Relaxed structures: P63mc AlN(10-10) on Cmc21 Si2N2O(010)

3 cells of AlN(10-10) on 1 of Si2N2O(010), with [0001] along [001]; the film is strained by −2.5% and −4.6% in the plane and +2.3% along its normal. The learned potential PET-MAD placed the film on the substrate, for up to three pairs of terminations. DFT then relaxed up to 6 Å on each side of the interface, with the rest of the substrate held and the rest of the film rigid, and the same atoms of each slab alone.

The interface (42 Al, 70 N, 14 O and 28 Si atoms), relaxed in r2SCAN+rVV10:
154
Lattice="4.8488 0 0 0 8.8743 0 0 0 50.4" pbc="T T F"
O 0.42 4.437 6.839
N 3.148 6.303 6.85
N 3.146 2.575 6.855
Si 4.65 2.983 7.211
Si 4.651 5.891 7.21
O 2.526 0.001 7.747
Si 2.441 1.605 8.018
Si 2.442 7.27 8.017
N 0.771 2.058 8.235
N 0.772 6.817 8.233
N 3.169 1.896 9.602
N 3.17 6.978 9.602
Si 4.847 1.571 9.73
Si 4.848 7.303 9.727
O 0.305 0 9.972
O 2.665 4.436 10.472
Si 2.427 2.857 10.815
Si 2.427 6.016 10.816
N 0.75 2.496 10.972
N 0.751 6.38 10.972
N 3.174 2.507 12.333
N 3.174 6.367 12.333
Si 4.848 2.869 12.48
Si 4.848 6.005 12.48
O 0.255 4.437 12.821
O 2.679 0 13.225
Si 2.423 1.568 13.565
Si 2.423 7.306 13.565
N 0.749 1.93 13.713
N 0.749 6.944 13.713
N 3.174 1.93 15.078
N 3.174 6.944 15.078
Si 4.848 1.568 15.225
Si 4.848 7.306 15.225
O 0.255 0 15.566
O 2.679 4.437 15.969
Si 2.423 2.869 16.31
Si 2.423 6.005 16.31
N 0.749 2.507 16.457
N 0.749 6.367 16.457
N 3.174 2.507 17.822
N 3.174 6.367 17.822
Si 4.848 2.869 17.97
Si 4.848 6.005 17.97
O 0.255 4.437 18.31
O 2.679 0 18.714
Si 2.423 1.568 19.054
Si 2.423 7.306 19.054
N 0.749 1.93 19.202
N 0.749 6.944 19.202
N 3.17 1.91 20.574
N 3.17 6.965 20.574
Si 0.002 1.57 20.717
Si 0.003 7.304 20.718
O 0.284 0 21.08
O 2.746 4.438 21.389
Si 2.433 2.895 21.781
Si 2.433 5.98 21.781
N 0.733 2.616 21.894
N 0.733 6.259 21.894
N 3.167 2.57 23.311
N 3.166 6.306 23.311
Si 0.002 2.85 23.438
Si 0.001 6.025 23.438
O 2.668 0.001 23.834
O 0.264 4.438 24.049
Si 2.394 1.492 24.43
Si 2.394 7.384 24.43
N 0.729 1.818 24.538
N 0.728 7.058 24.538
N 3.005 1.488 26.075
N 3.005 7.388 26.075
Al 0.025 1.516 26.195
N 3.029 4.438 26.159
Al 4.825 4.438 26.156
Al 0.025 7.36 26.195
N 0.578 0.001 27.095
Al 2.443 0.001 27.081
N 0.582 2.978 27.145
Al 2.447 3.018 27.072
N 0.582 5.898 27.145
Al 2.447 5.858 27.072
Al 0.021 0.001 28.903
N 3.001 0.001 28.852
N 2.997 2.947 28.881
Al 0.011 2.97 28.914
Al 0.011 5.907 28.914
N 2.997 5.93 28.881
Al 2.44 1.481 29.843
Al 2.443 4.438 29.84
Al 2.44 7.395 29.843
N 0.574 1.476 29.863
N 0.577 4.438 29.879
N 0.574 7.4 29.863
Al 0.014 1.48 31.65
N 2.998 1.48 31.632
Al 0.014 4.438 31.65
N 2.998 4.438 31.632
Al 0.014 7.396 31.65
N 2.998 7.396 31.632
N 0.573 0.001 32.612
Al 2.438 0.001 32.594
N 0.573 2.959 32.612
Al 2.438 2.959 32.594
N 0.573 5.918 32.612
Al 2.438 5.917 32.594
Al 0.014 0.001 34.397
N 2.998 0.001 34.38
Al 0.014 2.959 34.397
N 2.998 2.959 34.38
Al 0.014 5.917 34.397
N 2.998 5.917 34.38
Al 2.438 1.48 35.342
Al 2.438 4.438 35.342
Al 2.438 7.396 35.342
N 0.573 1.48 35.36
N 0.573 4.439 35.36
N 0.573 7.397 35.36
Al 0.014 1.48 37.145
N 2.998 1.48 37.128
Al 0.014 4.438 37.145
N 2.998 4.438 37.128
Al 0.014 7.396 37.145
N 2.998 7.396 37.128
N 0.573 0.001 38.108
Al 2.438 0.001 38.09
N 0.573 2.959 38.108
Al 2.438 2.959 38.09
N 0.573 5.918 38.108
Al 2.438 5.917 38.09
Al 0.023 0 39.9
N 3.004 0 39.872
Al 0.023 2.958 39.9
N 3.004 2.958 39.872
Al 0.023 5.916 39.9
N 3.004 5.916 39.872
Al 2.425 1.479 40.797
Al 2.425 4.437 40.797
Al 2.425 7.395 40.797
N 0.571 1.479 40.857
N 0.571 4.437 40.857
N 0.571 7.395 40.857
N 3.023 1.478 42.615
N 3.023 4.437 42.615
N 3.023 7.395 42.615
Al 0.035 1.478 42.717
Al 0.035 4.437 42.717
Al 0.035 7.395 42.717
Al 2.314 0 43.36
Al 2.314 2.958 43.36
Al 2.314 5.916 43.36
N 0.58 2.957 43.594
N 0.58 5.915 43.594
N 0.58 8.873 43.594

The strained slab of P63mc AlN(10-10) alone (42 Al and 42 N atoms), relaxed in r2SCAN+rVV10:
84
Lattice="4.8488 0 0 0 8.8743 0 0 0 30.72" pbc="T T F"
N 3.006 1.48 6.622
N 3.006 4.439 6.622
N 3.006 7.397 6.622
Al 4.739 1.48 6.863
Al 4.739 4.439 6.863
Al 4.739 7.397 6.863
Al 2.462 0.001 7.5
Al 2.462 2.959 7.5
Al 2.462 5.918 7.5
N 0.601 0.002 7.612
N 0.601 2.96 7.612
N 0.601 5.918 7.612
Al 0.005 0.002 9.425
N 2.999 0.002 9.362
Al 0.005 2.96 9.425
N 2.999 2.96 9.362
Al 0.005 5.918 9.425
N 2.999 5.918 9.362
Al 2.45 1.481 10.322
Al 2.45 4.439 10.322
Al 2.45 7.397 10.322
N 0.581 1.481 10.358
N 0.581 4.439 10.358
N 0.581 7.397 10.358
Al 0.016 1.482 12.14
N 2.999 1.481 12.122
Al 0.016 4.44 12.14
N 2.999 4.439 12.122
Al 0.016 7.398 12.14
N 2.999 7.397 12.122
N 0.574 0.003 13.102
Al 2.44 0.002 13.085
N 0.574 2.961 13.102
Al 2.44 2.96 13.085
N 0.574 5.919 13.102
Al 2.44 5.918 13.085
Al 0.016 0.002 14.888
N 2.999 0.002 14.87
Al 0.016 2.961 14.888
N 2.999 2.96 14.87
Al 0.016 5.919 14.888
N 2.999 5.918 14.87
N 0.574 1.482 15.85
Al 2.44 1.481 15.832
N 0.574 4.44 15.85
Al 2.44 4.439 15.832
N 0.574 7.398 15.85
Al 2.44 7.397 15.832
Al 0.016 1.482 17.636
N 2.999 1.481 17.618
Al 0.016 4.44 17.636
N 2.999 4.439 17.618
Al 0.016 7.398 17.636
N 2.999 7.397 17.618
N 0.574 0.003 18.598
Al 2.44 0.002 18.58
N 0.574 2.961 18.598
Al 2.44 2.96 18.58
N 0.574 5.919 18.598
Al 2.44 5.918 18.58
Al 0.024 0.002 20.39
N 3.005 0.001 20.362
Al 0.024 2.96 20.39
N 3.005 2.959 20.362
Al 0.024 5.918 20.39
N 3.005 5.917 20.362
N 0.573 1.48 21.348
Al 2.426 1.48 21.288
N 0.573 4.439 21.348
Al 2.426 4.438 21.288
N 0.573 7.397 21.348
Al 2.426 7.396 21.288
N 3.024 1.48 23.105
N 3.024 4.438 23.105
N 3.024 7.396 23.105
Al 0.036 1.48 23.207
Al 0.036 4.438 23.207
Al 0.036 7.396 23.207
Al 2.315 0.001 23.851
Al 2.315 2.959 23.851
Al 2.315 5.918 23.851
N 0.581 0 24.084
N 0.581 2.958 24.084
N 0.581 5.916 24.084

The interface (42 Al, 70 N, 14 O and 28 Si atoms), relaxed in r2SCAN+rVV10:
154
Lattice="4.8488 0 0 0 8.8743 0 0 0 51.2" pbc="T T F"
O 2.941 0.002 6.837
N 0.738 1.727 7.38
N 0.739 7.149 7.38
Si 2.283 1.341 7.51
Si 2.285 7.535 7.507
N 3.2 1.956 8.754
N 3.2 6.92 8.752
Si 0.031 1.547 8.888
Si 0.031 7.331 8.888
O 0.117 0.002 9.448
O 2.716 4.438 9.641
Si 2.417 2.892 9.994
Si 2.416 5.984 9.994
N 0.75 2.534 10.121
N 0.75 6.344 10.122
N 3.174 2.513 11.492
N 3.175 6.363 11.491
Si 0 2.872 11.636
Si 0 6.002 11.636
O 0.246 4.437 11.993
O 2.679 0 12.377
Si 2.423 1.568 12.717
Si 2.423 7.306 12.717
N 0.749 1.93 12.865
N 0.749 6.944 12.865
N 3.174 1.93 14.23
N 3.174 6.944 14.23
Si 4.848 1.568 14.377
Si 4.848 7.306 14.377
O 0.255 0 14.718
O 2.679 4.437 15.122
Si 2.423 2.869 15.462
Si 2.423 6.005 15.462
N 0.749 2.507 15.61
N 0.749 6.367 15.61
N 3.174 2.507 16.975
N 3.174 6.367 16.975
Si 4.848 2.869 17.122
Si 4.848 6.005 17.122
O 0.255 4.437 17.462
O 2.679 0 17.866
Si 2.423 1.568 18.207
Si 2.423 7.306 18.207
N 0.749 1.93 18.354
N 0.749 6.944 18.354
N 3.174 1.93 19.719
N 3.174 6.944 19.719
Si 4.848 1.568 19.867
Si 4.848 7.306 19.867
O 0.243 0 20.192
O 2.655 4.437 20.671
Si 2.425 2.852 20.969
Si 2.425 6.023 20.97
N 0.762 2.455 21.118
N 0.762 6.419 21.118
N 3.182 2.446 22.476
N 3.182 6.429 22.476
Si 4.834 2.871 22.595
Si 4.834 6.003 22.595
O 0.151 4.437 22.784
O 2.405 0 23.339
Si 2.379 1.587 23.73
Si 2.379 7.287 23.73
N 0.795 2.221 23.948
N 0.795 6.654 23.949
O 0.164 0 24.864
Si 4.799 1.531 25.252
N 3.142 1.873 25.254
N 3.142 7.002 25.254
Si 4.799 7.343 25.253
N 0.577 1.531 26.899
Al 2.45 1.538 26.92
N 0.577 7.344 26.899
Al 2.45 7.337 26.92
N 0.605 4.438 26.959
Al 2.373 4.438 27.104
Al 0.014 0 27.844
N 2.989 0 27.844
Al 0.028 3.013 27.891
Al 0.028 5.862 27.891
N 3.016 2.957 27.962
N 3.016 5.918 27.962
N 0.572 0 29.633
Al 2.446 0 29.661
N 0.577 2.951 29.695
Al 2.438 2.955 29.731
N 0.577 5.924 29.695
Al 2.438 5.92 29.731
Al 0.018 1.472 30.638
Al 0.021 4.437 30.648
Al 0.018 7.403 30.638
N 3 1.463 30.662
N 3.004 4.438 30.68
N 3 7.412 30.662
N 0.575 1.479 32.432
Al 2.441 1.48 32.45
N 0.575 4.437 32.432
Al 2.441 4.438 32.45
N 0.575 7.395 32.432
Al 2.441 7.396 32.45
Al 0.016 0 33.394
N 2.999 0.001 33.412
Al 0.016 2.958 33.394
N 2.999 2.959 33.412
Al 0.016 5.916 33.394
N 2.999 5.917 33.412
N 0.575 0 35.18
Al 2.441 0 35.197
N 0.575 2.958 35.18
Al 2.441 2.958 35.197
N 0.575 5.916 35.18
Al 2.441 5.917 35.197
Al 0.016 1.479 36.142
Al 0.016 4.437 36.142
Al 0.016 7.395 36.142
N 2.999 1.48 36.16
N 2.999 4.438 36.16
N 2.999 7.396 36.16
N 0.575 1.479 37.927
Al 2.441 1.48 37.945
N 0.575 4.437 37.927
Al 2.441 4.438 37.945
N 0.575 7.395 37.927
Al 2.441 7.396 37.945
Al 0.016 0 38.89
N 2.999 0.001 38.907
Al 0.016 2.958 38.89
N 2.999 2.959 38.907
Al 0.016 5.916 38.89
N 2.999 5.917 38.907
N 0.582 -0.001 40.672
Al 2.449 -0.001 40.7
N 0.582 2.957 40.672
Al 2.449 2.958 40.7
N 0.582 5.915 40.672
Al 2.449 5.916 40.7
Al 0.002 1.478 41.597
Al 0.002 4.436 41.597
Al 0.002 7.394 41.597
N 2.998 1.478 41.657
N 2.998 4.437 41.657
N 2.998 7.395 41.657
N 0.6 1.478 43.415
N 0.6 4.436 43.415
N 0.6 7.394 43.415
Al 2.461 1.478 43.516
Al 2.461 4.436 43.516
Al 2.461 7.394 43.516
Al 4.74 -0.001 44.16
Al 4.74 2.957 44.16
Al 4.74 5.916 44.16
N 3.006 2.956 44.394
N 3.006 5.914 44.394
N 3.006 8.873 44.394
